Computed properties of K2MgZnF6 (Fm-3m)

K2MgZnF6 was modelled from KMgF3 (Pm-3m; itself a randomly generated crystal) by replacing 50% of the Mg by Zn in an ordered pattern.

How was it computed?
We optimised the atoms and lattice with plane-wave PBE in VASP, keeping the symmetry. We then ran the hybrid HSE06 (Quantum ESPRESSO) and r2SCAN (GPAW) on the result. For comparison we relaxed it with the machine-learned potential SevenNet-l3i5.

Computing times, on virtual CPUs of a shared server
Method | k-points | One run
PBE (VASP) | 6×6×6 | not given
r2SCAN (GPAW) | 6×6×6 | 6.2 min on 2 CPUs
HSE06 (Quantum ESPRESSO) | 3×3×3 | not given
SevenNet-l3i5 | n/a | under 1 s on 1 CPU
One run is the wall time to compute the 10-atom cell from scratch, at fixed geometry with those k-points, plus any analysis of its bands, orbitals and charges, which differs between methods.

Where are the atoms?
The crystal is cubic (Fm-3m). Its primitive cell in extended XYZ format, in Å:
10
Lattice="4.0889 0 4.0889 0 4.0889 4.0889 -4.0889 0 4.0889" pbc="T T T"
F 2.044 2.044 8.149
F 2.044 2.044 4.118
F 4.06 2.044 6.133
F 0.029 2.044 6.133
F 2.044 4.06 6.133
F 2.044 0.029 6.133
Zn -2.044 2.044 6.133
Mg 2.044 2.044 6.133
K 0 0 0
K 0 0 4.089

Mg has 6 F at 2.02 Å; Zn has 6 F at 2.07 Å.

What does the calculation predict?
Property | Method and value
Band gap (eV) | PBE gives 5.48, HSE06 gives 7.86, r2SCAN gives 6.29
Formation energy (eV/atom) | PBE gives −2.920, SevenNet-l3i5 gives −2.968
Volume per atom (Å³) | PBE gives 13.67, SevenNet-l3i5 gives 13.70
Mean static permittivity | PBE gives 8.2
Bulk modulus (GPa) | PBE gives 69, SevenNet-l3i5 gives 70
Harmonic-mean electron mass (m_e) | PBE gives 0.529, r2SCAN gives 0.540
Long-wavelength refractive index | PBE gives 1.47
Shear modulus (GPa) | PBE gives 36, SevenNet-l3i5 gives 37

In PBE the gap is direct in this ordered cell; the valence edge is mainly F p and Zn d.

What is known of its stability?
At 0 K, PBE finds no imaginary vibration at the zone centre.